Relaxed surfaces of Ir6B3Sn2In (P-62m)

Miller indices refer to the conventional cell with roughly a = 5.6 Å, c = 13.2 Å. A slab's termination, or an adsorbate's site, needn't be the most stable one. Unless it was free, the lattice is the bulk crystal's, which may come from another functional.

A (0001) slab (12 B, 4 In, 24 Ir and 8 Sn atoms), relaxed in RPBE:
48
Lattice="5.6833 0 0 0 9.8438 0 0 0 27.6411" pbc="T T F"
Sn 0.001 6.492 7.226
Sn 2.842 8.274 7.226
Sn 5.658 0.246 8.508
Sn 2.816 4.676 8.508
Ir 4.218 2.342 9.509
Ir 1.377 2.58 9.509
Ir 1.677 7.013 9.533
Ir 4.518 7.753 9.533
Ir 5.346 4.964 9.55
Ir 2.505 9.801 9.55
B 2.777 1.633 10.79
B 5.619 3.289 10.79
B 0.032 6.585 10.843
B 2.873 8.18 10.843
In 2.894 4.935 11.811
In 0.053 9.831 11.811
Ir 2.756 0.003 12.397
Ir 4.353 2.347 12.375
Ir 1.511 2.575 12.375
Ir 5.597 4.919 12.397
Ir 1.537 7.246 12.405
Ir 4.379 7.52 12.405
B 2.852 1.644 13.8
B 0.01 3.278 13.8
B 0.01 6.566 13.841
B 2.852 8.2 13.841
Ir 4.379 2.324 15.236
Ir 1.537 2.598 15.236
Ir 5.597 4.925 15.244
Ir 2.756 9.841 15.244
Ir 1.511 7.269 15.266
Ir 4.353 7.497 15.266
In 0.053 0.013 15.83
In 2.894 4.909 15.83
B 2.873 1.663 16.798
B 0.032 3.259 16.798
B 5.619 6.555 16.851
B 2.777 8.211 16.851
Ir 2.505 0.043 18.091
Ir 4.518 2.091 18.108
Ir 1.677 2.831 18.108
Ir 5.346 4.879 18.091
Ir 1.377 7.264 18.132
Ir 4.218 7.502 18.132
Sn 2.816 5.168 19.133
Sn 5.658 9.598 19.133
Sn 2.842 1.57 20.415
Sn 0.001 3.352 20.415

A (0001) slab with H added as an adsorbate (24 B, 1 H, 8 In, 48 Ir and 16 Sn atoms), relaxed in RPBE with the first 52 atoms held:
97
Lattice="5.6833 9.8438 0 -5.6833 9.8438 0 0 0 27.6411" pbc="T T F"
Sn 0.001 6.492 5.976
Sn -2.841 8.274 5.976
Sn 2.842 8.274 5.976
Sn 0.001 16.336 5.976
Sn -0.025 0.246 7.258
Sn -0.025 10.09 7.258
Sn -2.867 14.519 7.258
Sn 2.816 14.519 7.258
Ir 1.377 2.58 8.259
Ir -0.337 4.964 8.3
Ir -4.007 7.013 8.283
Ir 1.677 7.013 8.283
Ir -1.165 7.753 8.283
Ir -3.179 9.801 8.3
Ir 2.505 9.801 8.3
Ir -1.465 12.186 8.259
Ir 4.218 12.186 8.259
Ir 1.377 12.424 8.259
Ir -0.337 14.808 8.3
Ir -1.165 17.597 8.283
B -0.065 3.289 9.54
B -2.906 11.476 9.54
B 2.777 11.476 9.54
B -0.065 13.133 9.54
B 0.032 6.585 9.593
B -2.81 8.18 9.593
B 2.873 8.18 9.593
B 0.032 16.429 9.593
In -2.789 4.935 10.561
In -5.631 9.831 10.561
In 0.053 9.831 10.561
In -2.789 14.779 10.561
Ir -1.331 2.347 11.125
Ir -0.086 4.919 11.147
Ir -2.928 9.847 11.147
Ir 2.756 9.847 11.147
Ir -1.331 12.191 11.125
Ir -4.172 12.419 11.125
Ir 1.511 12.419 11.125
Ir -0.086 14.763 11.147
Ir -4.146 7.246 11.155
Ir 1.537 7.246 11.155
Ir -1.305 7.52 11.155
Ir -1.305 17.364 11.155
B 0.01 3.278 12.55
B 0.01 6.566 12.591
B -2.832 8.2 12.591
B 2.852 8.2 12.591
B -2.832 11.488 12.55
B 2.852 11.488 12.55
B 0.01 13.122 12.55
B 0.01 16.41 12.591
Ir -1.312 2.334 13.988
Ir -0.086 4.927 14.005
Ir -4.176 7.264 14.038
Ir 1.511 7.269 14.01
Ir -1.33 7.504 14.01
Ir -2.937 9.839 13.998
Ir 2.752 9.841 13.995
Ir -1.307 12.155 13.98
Ir -4.147 12.448 13.989
Ir 1.529 12.433 13.994
Ir -0.099 14.759 13.984
Ir -1.334 17.336 14.02
In -2.802 4.92 14.349
In -5.639 9.857 14.521
In 0.047 9.846 14.649
In -2.787 14.755 14.615
B -2.836 11.481 15.543
B 0.015 13.092 15.538
B 0.044 3.288 15.553
B -0.039 6.566 15.595
B -2.941 8.175 15.617
B 2.81 8.241 15.597
B 2.87 11.526 15.553
B -0.02 16.417 15.603
Ir -1.185 11.916 16.841
Ir -0.411 14.717 16.805
Ir -1.191 2.173 16.86
Ir -0.236 4.911 16.878
Ir 1.414 7.304 16.868
Ir -1.413 7.529 16.863
Ir 4.249 7.529 16.881
Ir -3.191 9.867 16.85
Ir 2.537 9.912 16.854
Ir -4.012 12.643 16.869
Ir 1.644 12.673 16.871
Ir 1.426 17.011 16.961
Sn -2.775 5.073 17.731
Sn -0.059 19.527 17.834
Sn 2.78 5.174 17.901
Sn 0 9.603 17.939
H 1.281 17.103 18.573
Sn -0.065 13.196 19.139
Sn 0.017 3.328 19.199
Sn -2.844 11.394 19.174
Sn 2.83 11.437 19.186

A (0001) slab with H added as an adsorbate (24 B, 1 H, 8 In, 48 Ir and 16 Sn atoms), relaxed in RPBE with the first 52 atoms held:
97
Lattice="5.6833 9.8438 0 -5.6833 9.8438 0 0 0 27.6411" pbc="T T F"
Sn 0.001 6.492 5.976
Sn -2.841 8.274 5.976
Sn 2.842 8.274 5.976
Sn 0.001 16.336 5.976
Sn -0.025 0.246 7.258
Sn -0.025 10.09 7.258
Sn -2.867 14.519 7.258
Sn 2.816 14.519 7.258
Ir 1.377 2.58 8.259
Ir -0.337 4.964 8.3
Ir -4.007 7.013 8.283
Ir 1.677 7.013 8.283
Ir -1.165 7.753 8.283
Ir -3.179 9.801 8.3
Ir 2.505 9.801 8.3
Ir -1.465 12.186 8.259
Ir 4.218 12.186 8.259
Ir 1.377 12.424 8.259
Ir -0.337 14.808 8.3
Ir -1.165 17.597 8.283
B -0.065 3.289 9.54
B -2.906 11.476 9.54
B 2.777 11.476 9.54
B -0.065 13.133 9.54
B 0.032 6.585 9.593
B -2.81 8.18 9.593
B 2.873 8.18 9.593
B 0.032 16.429 9.593
In -2.789 4.935 10.561
In -5.631 9.831 10.561
In 0.053 9.831 10.561
In -2.789 14.779 10.561
Ir -1.331 2.347 11.125
Ir -0.086 4.919 11.147
Ir -2.928 9.847 11.147
Ir 2.756 9.847 11.147
Ir -1.331 12.191 11.125
Ir -4.172 12.419 11.125
Ir 1.511 12.419 11.125
Ir -0.086 14.763 11.147
Ir -4.146 7.246 11.155
Ir 1.537 7.246 11.155
Ir -1.305 7.52 11.155
Ir -1.305 17.364 11.155
B 0.01 3.278 12.55
B 0.01 6.566 12.591
B -2.832 8.2 12.591
B 2.852 8.2 12.591
B -2.832 11.488 12.55
B 2.852 11.488 12.55
B 0.01 13.122 12.55
B 0.01 16.41 12.591
Ir -1.306 2.33 13.987
Ir -0.091 4.927 13.99
Ir -4.179 7.27 14.01
Ir 1.504 7.269 14.024
Ir -1.338 7.496 14.036
Ir -2.946 9.844 14.017
Ir 2.763 9.839 14.002
Ir -1.303 12.157 13.998
Ir -4.148 12.443 13.979
Ir 1.534 12.433 13.991
Ir -0.088 14.759 13.995
Ir -1.343 17.319 14.009
In -5.65 9.839 14.406
In -2.799 4.913 14.479
In 0.05 9.843 14.461
In -2.794 14.75 14.542
B 0.026 3.3 15.539
B -0.04 6.605 15.607
B -2.904 8.209 15.588
B 2.787 8.215 15.603
B -2.79 11.514 15.555
B 2.893 11.515 15.55
B 0.032 13.08 15.559
B -0.057 16.363 15.59
Ir -0.326 4.937 16.839
Ir -4.02 12.668 16.837
Ir -1.167 2.182 16.871
Ir 1.394 7.299 16.901
Ir 4.232 7.459 16.869
Ir -1.474 7.552 16.931
Ir -3.209 9.879 16.889
Ir 2.664 9.89 16.862
Ir -1.161 11.911 16.893
Ir 1.67 12.633 16.87
Ir -0.327 14.696 16.853
Ir 1.366 17.095 16.866
Sn -2.873 5.139 17.823
Sn 0.157 9.665 17.848
Sn -0.112 19.483 17.809
Sn 2.813 5.164 17.873
H -2.376 8.86 18.019
Sn 0 3.432 19.178
Sn -2.889 11.507 19.172
Sn 2.877 11.476 19.21
Sn 0.029 13.222 19.193

A (0001) slab with S added as an adsorbate (24 B, 8 In, 48 Ir, 1 S and 16 Sn atoms), relaxed in RPBE with the first 52 atoms held:
97
Lattice="5.6833 9.8438 0 -5.6833 9.8438 0 0 0 27.6411" pbc="T T F"
Sn 0.001 6.492 5.976
Sn -2.841 8.274 5.976
Sn 2.842 8.274 5.976
Sn 0.001 16.336 5.976
Sn -0.025 0.246 7.258
Sn -0.025 10.09 7.258
Sn -2.867 14.519 7.258
Sn 2.816 14.519 7.258
Ir 1.377 2.58 8.259
Ir -0.337 4.964 8.3
Ir -4.007 7.013 8.283
Ir 1.677 7.013 8.283
Ir -1.165 7.753 8.283
Ir -3.179 9.801 8.3
Ir 2.505 9.801 8.3
Ir -1.465 12.186 8.259
Ir 4.218 12.186 8.259
Ir 1.377 12.424 8.259
Ir -0.337 14.808 8.3
Ir -1.165 17.597 8.283
B -0.065 3.289 9.54
B -2.906 11.476 9.54
B 2.777 11.476 9.54
B -0.065 13.133 9.54
B 0.032 6.585 9.593
B -2.81 8.18 9.593
B 2.873 8.18 9.593
B 0.032 16.429 9.593
In -2.789 4.935 10.561
In -5.631 9.831 10.561
In 0.053 9.831 10.561
In -2.789 14.779 10.561
Ir -1.331 2.347 11.125
Ir -0.086 4.919 11.147
Ir -2.928 9.847 11.147
Ir 2.756 9.847 11.147
Ir -1.331 12.191 11.125
Ir -4.172 12.419 11.125
Ir 1.511 12.419 11.125
Ir -0.086 14.763 11.147
Ir -4.146 7.246 11.155
Ir 1.537 7.246 11.155
Ir -1.305 7.52 11.155
Ir -1.305 17.364 11.155
B 0.01 3.278 12.55
B 0.01 6.566 12.591
B -2.832 8.2 12.591
B 2.852 8.2 12.591
B -2.832 11.488 12.55
B 2.852 11.488 12.55
B 0.01 13.122 12.55
B 0.01 16.41 12.591
Ir -1.326 2.31 14.005
Ir -0.119 4.903 13.992
Ir 1.488 7.245 14.031
Ir -4.181 7.279 14.008
Ir -1.349 7.463 14.016
Ir -2.921 9.84 14.002
Ir 2.685 9.853 14.034
Ir -1.322 12.195 13.99
Ir -4.171 12.418 13.994
Ir 1.521 12.447 13.983
Ir -0.093 14.783 14.009
Ir -1.33 17.358 14.032
In -5.641 9.844 14.297
In -0.002 9.841 14.323
In -2.811 14.756 14.267
In -2.812 4.913 14.493
B 2.824 8.209 15.516
B -2.8 11.501 15.545
B 0.007 3.253 15.555
B 0.031 6.533 15.616
B -2.838 8.214 15.594
B 2.883 11.487 15.57
B 0.035 13.165 15.552
B -0.058 16.43 15.61
Ir -1.198 2.112 16.919
Ir -0.321 4.86 16.861
Ir 1.534 7.229 16.9
Ir -1.382 7.477 16.875
Ir 4.286 7.647 16.906
Ir 2.513 9.838 16.934
Ir -3 9.879 16.873
Ir -1.206 12.081 16.863
Ir -4.069 12.566 16.866
Ir 1.643 12.62 16.86
Ir -0.245 14.78 16.897
Ir 1.455 17.137 16.857
Sn 2.861 4.971 17.66
Sn -5.53 9.733 17.73
Sn -0.148 9.73 17.739
Sn -2.869 5.143 17.854
S 2.828 8.202 18.749
Sn 0.052 3.417 19.22
Sn -2.839 11.449 19.228
Sn 2.828 11.572 19.218
Sn -0.014 13.223 19.231

A (0001) slab with S added as an adsorbate (24 B, 8 In, 48 Ir, 1 S and 16 Sn atoms), relaxed in RPBE with the first 52 atoms held:
97
Lattice="5.6833 9.8438 0 -5.6833 9.8438 0 0 0 27.6411" pbc="T T F"
Sn 0.001 6.492 5.976
Sn -2.841 8.274 5.976
Sn 2.842 8.274 5.976
Sn 0.001 16.336 5.976
Sn -0.025 0.246 7.258
Sn -0.025 10.09 7.258
Sn -2.867 14.519 7.258
Sn 2.816 14.519 7.258
Ir 1.377 2.58 8.259
Ir -0.337 4.964 8.3
Ir -4.007 7.013 8.283
Ir 1.677 7.013 8.283
Ir -1.165 7.753 8.283
Ir -3.179 9.801 8.3
Ir 2.505 9.801 8.3
Ir -1.465 12.186 8.259
Ir 4.218 12.186 8.259
Ir 1.377 12.424 8.259
Ir -0.337 14.808 8.3
Ir -1.165 17.597 8.283
B -0.065 3.289 9.54
B -2.906 11.476 9.54
B 2.777 11.476 9.54
B -0.065 13.133 9.54
B 0.032 6.585 9.593
B -2.81 8.18 9.593
B 2.873 8.18 9.593
B 0.032 16.429 9.593
In -2.789 4.935 10.561
In -5.631 9.831 10.561
In 0.053 9.831 10.561
In -2.789 14.779 10.561
Ir -1.331 2.347 11.125
Ir -0.086 4.919 11.147
Ir -2.928 9.847 11.147
Ir 2.756 9.847 11.147
Ir -1.331 12.191 11.125
Ir -4.172 12.419 11.125
Ir 1.511 12.419 11.125
Ir -0.086 14.763 11.147
Ir -4.146 7.246 11.155
Ir 1.537 7.246 11.155
Ir -1.305 7.52 11.155
Ir -1.305 17.364 11.155
B 0.01 3.278 12.55
B 0.01 6.566 12.591
B -2.832 8.2 12.591
B 2.852 8.2 12.591
B -2.832 11.488 12.55
B 2.852 11.488 12.55
B 0.01 13.122 12.55
B 0.01 16.41 12.591
Ir -1.309 2.333 14.011
Ir -0.075 4.921 14.001
Ir 1.496 7.284 14.006
Ir -1.339 7.487 14.004
Ir -2.937 9.828 14.009
Ir 2.74 9.847 13.997
Ir -1.306 12.146 13.982
Ir -4.152 12.428 14
Ir 1.533 12.439 13.982
Ir -0.102 14.756 13.981
Ir -1.362 17.317 14.033
Ir -4.169 7.24 14.055
In -5.652 9.822 14.233
In -2.785 4.906 14.395
In -2.801 14.75 14.496
In 0.043 9.837 14.577
B 0.007 13.1 15.521
B 0.038 3.276 15.569
B -0.024 6.563 15.586
B -2.949 8.185 15.625
B 2.85 8.266 15.612
B -2.825 11.477 15.554
B 2.871 11.535 15.553
B -0.023 16.42 15.571
Ir -0.39 14.718 16.801
Ir -1.232 2.227 16.918
Ir -0.226 4.918 16.879
Ir 1.415 7.319 16.86
Ir -1.425 7.498 16.856
Ir 4.299 7.517 16.903
Ir -3.077 9.863 16.888
Ir 2.491 9.939 16.853
Ir -1.173 11.948 16.851
Ir -4.019 12.615 16.885
Ir 1.643 12.708 16.85
Ir 1.37 17.062 16.985
Sn -5.65 9.872 17.631
Sn -2.778 5.117 17.774
Sn 2.752 5.138 17.814
Sn -0.031 9.613 17.901
S -0.006 17.532 18.918
Sn -0.077 13.213 19.14
Sn 0.016 3.4 19.24
Sn -2.789 11.427 19.214
Sn 2.752 11.482 19.19
